Relaxed structures from a DFT study of interstitial H near the interface of monoclinic HfO2(001) on amorphous SiO2

They can include metastable forms and reference structures, such as a clean host or a free molecule. Learned potentials proposed many of the starting structures, and made any amorphous part.

A periodic cell (HHf50O178Si39, charge +1), relaxed in r2SCAN:
268
Lattice="11.4649 0 0 0.1224 11.5557 0 0 0 26.6217" pbc="T T T"
O 0.646 4.107 0
O 10.533 1.871 0.078
O 2.87 8.628 0.103
O 7.94 8.835 0.114
O 3.469 11.287 0.097
O 1.155 6.727 0.172
O 6.12 4.162 0.277
O 2.773 2.262 0.488
O 9.672 5.255 0.513
O 0.576 9.312 0.498
O 7.456 0.255 0.617
Hf 5.684 11.394 0.711
O 5.415 7.003 0.801
Hf 3.508 6.789 1.038
Hf 9.988 9.024 0.977
Hf 0.799 2.212 1.235
Hf 7.734 4.485 1.22
Hf 9.127 0.793 1.396
Hf 4.724 3.179 1.395
Hf 0.136 5.601 1.594
Hf 2.412 10.09 1.564
O 3.596 4.873 1.734
Hf 6.819 7.976 1.683
O 1.202 0.309 1.774
O 8.313 2.692 1.781
O 5.866 9.723 1.895
O 10.632 7.356 1.989
O 5.474 1.435 2.359
O 7.756 6.155 2.441
O 10.133 10.685 2.385
O 0.907 3.777 2.519
O 3.303 8.351 2.575
O 10.82 1.74 2.732
O 8.615 8.666 2.719
O 6.293 4.012 2.804
O 1.714 6.285 2.786
O 3.866 10.957 2.778
O 3.537 2.842 3.224
O 10.349 5.129 3.235
O 8.153 0.563 3.272
O 1.25 9.731 3.27
O 5.91 7.581 3.509
Hf 0.213 -0.001 3.666
Hf 7.147 2.292 3.689
Hf 2.622 4.608 3.702
Hf 9.493 6.975 3.72
Hf 4.852 9.351 3.766
Hf 3.976 1.045 4.041
Hf 8.671 10.303 4.099
Hf 10.858 3.352 4.158
Hf 6.323 5.68 4.179
Hf 1.775 7.934 4.15
O 1.939 0.778 4.405
O 8.857 3.041 4.492
O 4.322 5.39 4.458
O 6.662 10.037 4.455
O 11.233 7.556 4.556
O 5.873 1.317 5.03
O 10.553 10.549 5.04
O 1.314 3.632 5.087
O 8.228 5.928 5.108
O 3.656 8.25 5.162
O 11.153 1.467 5.332
O 6.605 3.781 5.377
O 2.065 6.075 5.403
O 8.954 8.387 5.37
O 4.382 10.727 5.352
O 3.598 2.041 5.902
O 1.367 8.969 5.923
O 8.286 11.3 5.922
O 10.502 4.374 5.958
O 5.96 6.577 6.053
Hf 1.594 1.732 6.293
Hf 6.288 10.958 6.309
Hf 8.482 4.052 6.354
Hf 3.929 6.352 6.384
Hf 10.851 8.616 6.351
Hf 9.908 0.415 6.718
Hf 5.322 2.747 6.722
Hf 0.776 5.06 6.793
Hf 7.703 7.342 6.796
Hf 3.114 9.651 6.757
O 2.143 11.442 7.039
O 8.971 2.233 7.126
O 4.366 4.527 7.131
O 6.717 9.118 7.096
O 11.32 6.852 7.231
O 10.885 10.271 7.642
O 6.214 1.043 7.656
O 1.655 3.346 7.705
O 8.58 5.645 7.767
O 4.01 7.947 7.768
O 0.103 1.285 7.948
O 4.785 10.513 7.936
O 7.017 3.621 7.993
O 2.447 5.912 8.038
O 9.354 8.188 8.031
O 8.829 0.077 8.519
O 4.282 2.427 8.54
O 2.012 9.294 8.51
O 11.16 4.704 8.622
O 6.673 7.03 8.684
Hf 7.914 1.87 8.911
Hf 1.091 11.109 8.885
Hf 3.325 4.205 8.982
Hf 5.67 8.802 8.953
Hf 10.234 6.511 9.078
Hf 4.705 0.593 9.293
Hf 0.164 2.89 9.378
Hf 7.103 5.201 9.444
Hf 9.383 9.826 9.364
Hf 2.498 7.549 9.465
O 2.709 0.246 9.669
O 7.395 9.531 9.726
O 9.64 2.436 9.867
O 5.096 4.887 9.86
O 0.532 7.096 9.923
O 11.265 10.122 10.205
O 6.595 0.835 10.253
O 2.028 3.171 10.301
O 8.971 5.377 10.405
O 4.436 7.729 10.395
O 0.462 0.987 10.546
O 7.336 3.289 10.538
O 5.14 10.227 10.518
O 2.833 5.598 10.641
O 9.693 7.916 10.728
O 4.32 1.613 11.075
O 2.116 8.835 11.111
O 8.972 10.951 11.137
O 11.257 3.862 11.263
Hf 2.315 1.203 11.536
O 6.718 6.106 11.52
Hf 9.219 3.619 11.599
Hf 4.711 5.912 11.641
Hf 7.063 10.454 11.61
Hf 0.119 8.246 11.717
Hf 6.134 2.189 11.8
Hf 10.755 11.531 11.837
Hf 3.86 9.461 11.91
Hf 1.556 4.587 12.042
Hf 8.417 7.021 12.38
O 7.53 8.751 12.373
O 3.031 11.139 12.359
O 5.009 3.846 12.494
O 1.468 6.874 12.579
O 11.006 9.83 12.715
O 9.643 1.653 12.797
O 2.539 2.883 12.848
O 7.215 0.662 12.883
O 4.014 7.704 13.009
O 0.702 0.658 13.146
O 7.61 3.068 13.052
O 9.358 4.928 13.1
O 5.464 10.497 13.094
O 10.488 7.065 13.174
O 3.29 5.386 13.283
Si 3.996 3.09 13.549
O 4.777 1.584 13.613
Si 2.72 6.88 13.601
Si 8.254 1.7 13.651
O 0.481 4.776 13.669
Si 10.592 5.58 13.948
Si 5.035 0.036 14.25
O 1.604 9.825 14.269
O 8.082 6.924 14.36
Si 0.841 11.295 14.469
O 3.873 3.504 15.062
O 2.3 7.402 15.079
O 3.936 11.012 15.097
O 10.795 11.039 15.056
O 8.209 1.676 15.276
O 6.144 0.242 15.396
Si 1.6 8.796 15.538
O 8.947 9.136 15.533
O 10.409 5.393 15.552
O 1.536 0.421 15.715
Si 8.226 7.681 15.758
O 11.509 8.638 15.934
Si 10.344 9.783 15.991
Si 6.894 1.389 16.234
Si 2.903 11.117 16.318
O 6.001 2.745 16.425
O 6.76 7.868 16.395
Si 4.605 3.585 16.485
O 2.421 9.599 16.699
O 4.777 5.165 16.765
O 9.035 6.931 16.982
Si 10.254 5.878 17.082
O 3.54 2.98 17.53
O 10.233 10.324 17.496
O 3.419 0.321 17.583
O 0.16 6.582 17.583
O 7.208 0.795 17.706
O 4.569 7.719 17.654
Si 6.079 8.335 17.763
Si 4.207 6.154 17.918
O 6.308 9.921 17.858
O 2.63 5.984 18.134
O 10.006 4.721 18.243
Si 3.081 1.698 18.378
O 1.503 1.72 18.7
Si 7.031 11.092 18.709
Si 1.214 6.378 18.779
Si 10.062 10.588 19.064
O 6.67 7.715 19.163
O 4.994 5.672 19.251
O 10.74 0.379 19.45
O 8.465 10.688 19.37
O 1.362 7.726 19.642
O 3.972 1.742 19.712
Si 10.71 4.399 19.696
Si 0.381 1.478 19.846
O 0.657 5.203 19.75
O 10.751 9.384 19.916
O 5.951 11.393 19.875
O 11.017 2.85 19.996
Si 6.162 6.457 20.03
O 7.4 5.483 20.334
Si 0.734 8.931 20.488
O 1.814 10.149 20.456
Si 4.817 0.786 20.69
O 9.811 4.875 20.971
O 1.181 1.026 21.211
O 5.827 1.71 21.543
O 5.476 6.852 21.469
Si 8.33 5.022 21.569
Si 2.194 11.258 21.588
O 3.8 11.551 21.568
O 5.211 4.209 21.956
O 0.566 8.478 22.049
O 7.738 3.601 22.148
Si 6.236 3.013 22.366
Si 5.046 5.715 22.522
O 8.274 6.173 22.738
O 1.711 10.623 23.027
O 3.537 5.831 23.086
H 1.414 5.324 23.38
Si 0.75 9.343 23.406
O 6.031 2.549 23.915
O 5.952 5.828 23.863
Si 7.36 6.59 24.027
O 10.778 9.814 23.955
O 1.627 4.906 24.233
O 10.124 0.711 24.32
O 7.089 8.152 24.282
O 11.383 2.943 24.383
O 8.275 10.399 24.492
O 3.536 1.378 24.577
Si 3.324 5.235 24.58
O 1.339 8.39 24.581
O 10.635 5.445 24.72
Si 9.8 10.769 24.795
Si 4.784 2.403 24.903
O 3.993 3.831 24.914
Si 0.261 4.341 25.087
Si 11.136 1.569 25.195
Si 7.266 9.414 25.306
O 8.097 5.998 25.356
O 1.14 0.972 25.643
O 3.446 6.244 25.736
O 5.937 10.199 25.726
Si 9.653 6.201 25.79
Si 2.766 1.038 25.972
O 10.126 7.701 25.985
Si 1.375 8.22 26.188
O 5.207 1.827 26.369
O 9.974 10.779 26.413

A periodic cell (HHf50O178Si39, charge -1), relaxed in r2SCAN:
268
Lattice="11.4649 0 0 0.1224 11.5557 0 0 0 26.6217" pbc="T T T"
O 10.453 1.78 0.139
O 0.501 4.062 0.05
O 2.921 8.637 0.081
O 7.95 8.837 0.112
O 3.41 11.346 0.078
O 1.234 6.742 0.239
O 6.158 4.181 0.313
O 2.759 2.312 0.517
O 9.658 5.301 0.509
O 7.441 0.27 0.589
O 0.615 9.294 0.558
Hf 5.659 11.443 0.64
O 5.54 7.046 0.713
Hf 3.62 6.751 0.848
Hf 10.011 9.007 0.969
Hf 0.764 2.237 1.208
Hf 7.768 4.513 1.239
Hf 9.093 0.79 1.416
Hf 4.708 3.211 1.357
Hf 2.412 10.1 1.545
Hf 0.149 5.577 1.565
Hf 6.834 8.031 1.69
O 1.18 0.315 1.778
O 8.298 2.699 1.821
O 3.622 4.926 1.803
O 5.848 9.768 1.887
O 10.631 7.341 1.999
O 5.471 1.472 2.346
O 10.12 10.701 2.396
O 0.916 3.771 2.544
O 7.755 6.184 2.47
O 3.277 8.381 2.588
O 8.634 8.678 2.733
O 10.805 1.756 2.753
O 6.301 4.046 2.833
O 3.847 10.99 2.781
O 1.628 6.264 2.876
O 3.538 2.86 3.229
O 10.317 5.108 3.222
O 8.117 0.561 3.291
O 1.24 9.748 3.283
O 5.874 7.591 3.494
Hf 0.215 0.01 3.646
Hf 7.134 2.315 3.68
Hf 2.626 4.635 3.695
Hf 9.503 6.966 3.702
Hf 4.821 9.364 3.737
Hf 3.971 1.072 4.017
Hf 10.862 3.36 4.147
Hf 1.779 7.94 4.12
Hf 8.668 10.308 4.097
Hf 6.317 5.706 4.167
O 1.935 0.801 4.413
O 8.853 3.041 4.513
O 4.326 5.394 4.501
O 6.656 10.028 4.463
O 11.224 7.569 4.569
O 5.861 1.321 5.033
O 10.545 10.557 5.05
O 1.306 3.642 5.109
O 8.221 5.931 5.122
O 3.653 8.251 5.173
O 11.148 1.474 5.348
O 6.599 3.785 5.395
O 2.069 6.086 5.442
O 8.946 8.391 5.384
O 4.369 10.729 5.351
O 3.595 2.057 5.91
O 1.365 8.978 5.928
O 8.279 11.307 5.935
O 10.498 4.394 5.965
O 5.963 6.602 6.063
Hf 1.592 1.744 6.282
Hf 8.482 4.06 6.343
Hf 10.854 8.623 6.338
Hf 6.279 10.963 6.289
Hf 3.932 6.361 6.383
Hf 9.907 0.42 6.706
Hf 5.319 2.752 6.714
Hf 3.109 9.655 6.741
Hf 0.777 5.066 6.784
Hf 7.707 7.35 6.787
O 2.139 11.45 7.045
O 8.974 2.241 7.138
O 6.718 9.127 7.108
O 4.373 4.537 7.155
O 11.318 6.859 7.241
O 10.884 10.282 7.649
O 6.215 1.053 7.66
O 1.657 3.358 7.72
O 8.58 5.657 7.78
O 4.008 7.962 7.78
O 4.784 10.525 7.936
O 0.103 1.296 7.958
O 7.021 3.632 8.004
O 9.355 8.197 8.042
O 2.45 5.921 8.059
O 8.83 0.086 8.528
O 4.281 2.431 8.549
O 2.009 9.301 8.516
O 11.156 4.709 8.633
O 6.67 7.036 8.697
Hf 7.916 1.877 8.904
Hf 5.672 8.81 8.942
Hf 1.092 11.116 8.875
Hf 3.326 4.211 8.98
Hf 10.236 6.518 9.07
Hf 4.711 0.598 9.284
Hf 0.167 2.896 9.374
Hf 7.107 5.207 9.438
Hf 9.388 9.836 9.354
Hf 2.501 7.558 9.456
O 2.713 0.25 9.674
O 7.4 9.537 9.73
O 9.642 2.441 9.877
O 5.1 4.891 9.871
O 0.535 7.106 9.927
O 11.266 10.125 10.209
O 6.597 0.836 10.256
O 2.029 3.171 10.312
O 8.967 5.384 10.418
O 4.434 7.731 10.404
O 7.337 3.292 10.545
O 5.141 10.229 10.517
O 0.465 0.99 10.551
O 2.834 5.597 10.649
O 9.694 7.918 10.737
O 4.325 1.614 11.08
O 2.116 8.845 11.118
O 8.974 10.955 11.143
O 11.259 3.867 11.27
Hf 2.321 1.204 11.531
O 6.719 6.112 11.537
Hf 9.221 3.625 11.597
Hf 4.715 5.918 11.638
Hf 7.067 10.453 11.603
Hf 0.122 8.251 11.713
Hf 6.139 2.189 11.798
Hf 10.758 11.531 11.834
Hf 3.861 9.463 11.905
Hf 1.564 4.584 12.039
Hf 8.424 7.023 12.374
O 7.535 8.752 12.375
O 3.037 11.143 12.365
O 5.013 3.843 12.5
O 1.471 6.879 12.578
O 11.008 9.833 12.72
O 9.647 1.65 12.803
O 7.216 0.66 12.884
O 2.544 2.88 12.855
O 4.013 7.717 13.02
O 0.703 0.659 13.15
O 7.613 3.066 13.06
O 9.365 4.926 13.107
O 5.47 10.492 13.091
O 10.495 7.065 13.172
O 3.295 5.393 13.285
O 4.78 1.576 13.618
Si 4.003 3.082 13.551
Si 2.721 6.885 13.6
Si 8.257 1.696 13.653
O 0.492 4.779 13.67
Si 10.602 5.581 13.946
Si 5.037 0.027 14.248
O 1.602 9.823 14.27
O 8.093 6.928 14.36
Si 0.842 11.294 14.469
O 3.887 3.499 15.063
O 2.294 7.402 15.079
O 3.938 10.994 15.089
O 10.798 11.044 15.064
O 8.213 1.656 15.277
O 6.142 0.23 15.398
O 10.423 5.397 15.548
Si 1.594 8.795 15.539
O 8.937 9.147 15.527
O 1.545 0.419 15.711
Si 8.236 7.68 15.761
O 11.501 8.641 15.925
Si 10.337 9.786 15.994
Si 6.899 1.37 16.24
Si 2.911 11.112 16.315
O 6.017 2.734 16.421
O 6.776 7.824 16.418
Si 4.624 3.582 16.485
O 2.417 9.598 16.699
O 4.794 5.163 16.754
O 9.075 6.954 16.975
Si 10.283 5.89 17.079
O 3.564 2.972 17.526
O 10.224 10.314 17.5
O 3.447 0.316 17.566
O 0.192 6.595 17.566
O 7.211 0.769 17.707
O 4.59 7.704 17.668
Si 6.112 8.287 17.802
Si 4.224 6.138 17.927
O 6.374 9.871 17.87
O 2.643 5.98 18.11
O 10.029 4.732 18.224
Si 3.112 1.688 18.378
O 1.531 1.708 18.672
Si 7.05 11.067 18.726
Si 1.238 6.388 18.774
Si 10.086 10.588 19.073
O 4.997 5.627 19.245
O 6.672 7.654 19.199
O 10.768 0.383 19.422
O 8.491 10.698 19.392
O 1.394 7.75 19.61
O 4.01 1.725 19.701
Si 10.729 4.409 19.687
O 0.672 5.214 19.727
Si 0.407 1.488 19.823
O 11.037 2.853 19.938
O 10.79 9.39 19.914
O 5.938 11.346 19.86
Si 6.16 6.381 20.074
O 7.409 5.396 20.299
O 1.846 10.171 20.444
Si 0.78 8.94 20.491
Si 4.851 0.779 20.7
O 9.82 4.862 20.944
O 1.204 1.05 21.181
O 5.915 1.674 21.499
O 5.496 6.756 21.502
O 3.693 0.013 21.576
Si 8.34 4.987 21.559
Si 2.205 11.284 21.587
O 5.281 4.143 21.95
O 0.62 8.489 22.041
O 7.797 3.562 22.168
Si 6.29 2.961 22.392
Si 5.019 5.618 22.585
O 8.288 6.188 22.667
O 3.501 5.751 22.987
O 1.671 10.675 23.009
Si 0.732 9.373 23.394
O 6.064 2.425 23.906
O 6.004 5.787 23.86
O 10.705 9.771 23.852
Si 7.385 6.572 23.982
O 10.105 0.643 24.319
O 1.745 4.047 24.348
O 7.092 8.131 24.272
H 1.802 6.275 24.419
O 10.932 2.991 24.481
Si 2.91 5.259 24.463
O 8.242 10.385 24.491
O 3.514 1.423 24.569
O 1.334 8.567 24.64
O 4.126 3.947 24.769
O 10.824 5.527 24.751
Si 9.78 10.709 24.773
Si 4.75 2.507 24.852
Si 0.326 4.259 25.026
Si 11.007 1.591 25.218
O 8.202 5.997 25.265
Si 7.252 9.383 25.301
O 1.085 1.137 25.659
Si 9.74 6.199 25.743
O 5.923 10.176 25.727
O 3.599 6.022 25.756
Si 2.736 1.129 25.952
O 10.169 7.717 25.999
Si 1.409 8.222 26.204
O 5.17 1.87 26.346
O 9.985 10.705 26.386

A periodic cell (HHf50O178Si39, net moment 1 μB), relaxed in r2SCAN:
268
Lattice="11.4649 0 0 0.1224 11.5557 0 0 0 26.6217" pbc="T T T"
O 10.452 1.886 0.044
O 2.838 8.646 0.108
O 7.917 8.814 0.094
O 3.446 11.32 0.1
O 1.153 6.715 0.189
O 6.126 4.174 0.282
O 2.774 2.31 0.51
O 9.636 5.253 0.473
O 0.548 9.308 0.517
O 7.443 0.237 0.621
Hf 5.667 11.4 0.719
O 5.35 7.019 0.831
Hf 9.97 9.002 0.984
Hf 3.425 6.789 1.061
Hf 0.721 2.294 1.226
Hf 7.743 4.469 1.223
Hf 9.123 0.781 1.389
Hf 4.715 3.191 1.405
Hf 0.097 5.485 1.598
Hf 2.384 10.124 1.554
O 3.604 4.878 1.746
Hf 6.792 7.959 1.667
O 1.157 0.324 1.768
O 8.278 2.665 1.787
O 5.863 9.722 1.892
O 10.57 7.31 1.955
O 5.476 1.429 2.355
O 7.751 6.15 2.437
O 10.119 10.671 2.386
O 1.044 3.753 2.594
O 3.298 8.375 2.577
O 10.772 1.718 2.742
O 8.59 8.673 2.716
O 6.3 4.017 2.812
O 1.736 6.307 2.767
O 3.864 10.972 2.768
O 8.143 0.554 3.277
O 3.621 2.879 3.282
O 10.386 5.155 3.309
O 1.25 9.743 3.276
O 5.918 7.59 3.518
Hf 0.215 0.014 3.649
Hf 7.146 2.288 3.68
Hf 2.62 4.628 3.712
Hf 9.494 6.98 3.703
Hf 4.848 9.355 3.751
Hf 3.979 1.054 4.037
Hf 10.867 3.342 4.129
Hf 1.778 7.937 4.127
Hf 8.67 10.299 4.088
Hf 6.327 5.683 4.172
O 1.944 0.8 4.402
O 8.857 3.051 4.481
O 4.339 5.417 4.473
O 11.232 7.594 4.533
O 6.657 10.044 4.456
O 5.874 1.313 5.037
O 10.549 10.551 5.04
O 1.318 3.631 5.123
O 8.229 5.929 5.111
O 3.658 8.248 5.161
O 11.154 1.467 5.333
O 4.376 10.725 5.348
O 6.604 3.78 5.38
O 2.06 6.078 5.401
O 8.951 8.388 5.37
O 3.603 2.024 5.927
O 1.371 8.965 5.926
O 8.285 11.297 5.928
O 10.503 4.356 5.969
O 5.968 6.58 6.066
Hf 1.594 1.74 6.285
Hf 8.49 4.054 6.337
Hf 10.856 8.623 6.332
Hf 6.287 10.962 6.296
Hf 3.935 6.358 6.371
Hf 9.91 0.414 6.701
Hf 5.325 2.748 6.715
Hf 3.114 9.652 6.743
Hf 0.773 5.052 6.78
Hf 7.709 7.345 6.785
O 2.135 11.439 7.036
O 8.964 2.229 7.12
O 4.36 4.527 7.13
O 6.718 9.12 7.097
O 11.309 6.848 7.214
O 10.887 10.274 7.641
O 6.218 1.047 7.66
O 1.66 3.348 7.722
O 8.583 5.649 7.769
O 4.012 7.954 7.769
O 0.102 1.291 7.948
O 4.786 10.52 7.933
O 7.021 3.627 7.993
O 2.448 5.92 8.036
O 9.357 8.194 8.031
O 8.835 0.082 8.521
O 2.015 9.298 8.511
O 4.294 2.436 8.552
O 11.162 4.708 8.627
O 6.679 7.035 8.691
Hf 7.917 1.871 8.898
Hf 5.673 8.805 8.94
Hf 1.092 11.111 8.872
Hf 3.323 4.207 8.971
Hf 10.236 6.514 9.061
Hf 4.711 0.596 9.283
Hf 0.168 2.892 9.371
Hf 7.106 5.203 9.43
Hf 2.501 7.552 9.448
Hf 9.386 9.831 9.351
O 2.712 0.25 9.666
O 7.399 9.537 9.723
O 9.642 2.441 9.866
O 5.098 4.895 9.857
O 0.533 7.108 9.912
O 11.266 10.122 10.204
O 6.599 0.834 10.253
O 2.031 3.17 10.308
O 8.969 5.385 10.409
O 4.435 7.729 10.395
O 0.464 0.988 10.544
O 7.336 3.291 10.535
O 5.142 10.227 10.513
O 2.83 5.598 10.636
O 9.693 7.917 10.728
O 4.324 1.607 11.08
O 2.116 8.841 11.108
O 8.973 10.952 11.138
O 11.258 3.866 11.264
Hf 2.319 1.202 11.526
O 6.718 6.109 11.525
Hf 9.22 3.625 11.589
Hf 4.714 5.917 11.627
Hf 7.066 10.453 11.6
Hf 0.121 8.253 11.704
Hf 6.138 2.19 11.791
Hf 10.756 11.531 11.828
Hf 3.858 9.462 11.899
Hf 1.561 4.584 12.032
Hf 8.422 7.021 12.36
O 7.535 8.751 12.369
O 3.032 11.14 12.363
O 5.009 3.843 12.491
O 1.467 6.88 12.57
O 11.012 9.834 12.715
O 9.645 1.65 12.799
O 2.538 2.879 12.847
O 7.213 0.662 12.883
O 4.011 7.716 13.012
O 0.699 0.659 13.146
O 7.611 3.07 13.05
O 9.364 4.927 13.1
O 5.467 10.493 13.09
O 10.491 7.068 13.17
O 3.293 5.392 13.274
Si 3.997 3.084 13.54
O 4.776 1.58 13.618
Si 8.253 1.702 13.646
Si 2.719 6.883 13.59
O 0.49 4.781 13.667
Si 10.599 5.583 13.938
Si 5.035 0.03 14.243
O 1.603 9.822 14.267
O 8.083 6.923 14.35
Si 0.838 11.291 14.461
O 3.87 3.504 15.053
O 2.296 7.397 15.074
O 3.94 11 15.095
O 10.796 11.037 15.062
O 8.203 1.677 15.273
O 6.141 0.236 15.395
O 10.417 5.399 15.546
Si 1.597 8.79 15.531
O 8.944 9.135 15.536
O 1.537 0.416 15.708
Si 8.22 7.678 15.745
O 11.507 8.631 15.928
Si 10.344 9.778 15.99
Si 6.888 1.385 16.229
Si 2.902 11.109 16.309
O 5.991 2.738 16.427
O 6.753 7.872 16.38
Si 4.595 3.578 16.478
O 2.417 9.592 16.695
O 4.765 5.159 16.761
O 9.021 6.923 16.975
Si 10.246 5.879 17.073
O 3.525 2.971 17.518
O 10.236 10.312 17.5
O 3.416 0.312 17.577
O 0.141 6.595 17.591
O 4.561 7.716 17.638
O 7.204 0.79 17.702
Si 6.072 8.33 17.75
Si 4.192 6.154 17.906
O 6.298 9.917 17.856
O 2.613 5.99 18.12
O 10.005 4.712 18.227
Si 3.072 1.688 18.369
O 1.494 1.705 18.692
Si 7.024 11.088 18.707
Si 1.202 6.382 18.777
O 6.662 7.704 19.145
Si 10.057 10.579 19.066
O 4.972 5.672 19.241
O 8.458 10.679 19.365
O 10.73 0.374 19.451
O 1.357 7.725 19.646
O 3.963 1.738 19.701
Si 10.702 4.394 19.684
O 0.649 5.199 19.742
Si 0.376 1.47 19.844
O 10.747 9.379 19.922
O 5.944 11.392 19.872
O 11.015 2.845 19.983
Si 6.15 6.448 20.016
O 7.385 5.463 20.301
Si 0.731 8.928 20.499
O 1.809 10.148 20.457
Si 4.811 0.789 20.687
O 9.795 4.868 20.95
O 1.177 1.023 21.207
O 5.822 1.724 21.522
Si 8.314 5.029 21.549
O 5.473 6.853 21.451
O 3.672 -0.001 21.565
Si 2.187 11.255 21.595
O 5.193 4.216 21.951
O 7.721 3.616 22.147
O 0.567 8.472 22.055
Si 6.219 3.022 22.368
Si 5.042 5.725 22.519
O 8.263 6.209 22.683
O 1.702 10.618 23.027
O 3.54 5.868 23.086
H 1.429 5.328 23.332
Si 0.736 9.339 23.419
O 5.968 5.836 23.84
O 6.012 2.536 23.904
O 10.757 9.812 23.935
Si 7.365 6.623 23.99
O 1.633 4.897 24.18
O 7.069 8.18 24.244
O 10.127 0.703 24.3
O 11.343 2.959 24.356
O 8.263 10.409 24.489
O 3.505 1.409 24.598
Si 3.315 5.254 24.577
O 1.316 8.393 24.595
O 10.653 5.471 24.7
Si 9.791 10.77 24.795
Si 4.769 2.414 24.91
O 4.01 3.857 24.884
Si 0.269 4.352 25.051
Si 11.103 1.592 25.19
O 8.116 6.032 25.298
Si 7.248 9.423 25.299
O 1.114 1.025 25.658
O 3.431 6.252 25.739
O 5.92 10.207 25.72
Si 9.661 6.219 25.77
Si 2.737 1.088 26.007
O 10.136 7.721 25.957
Si 1.341 8.209 26.209
O 5.208 1.841 26.368
O 9.962 10.772 26.408
O 0.71 4.113 26.562
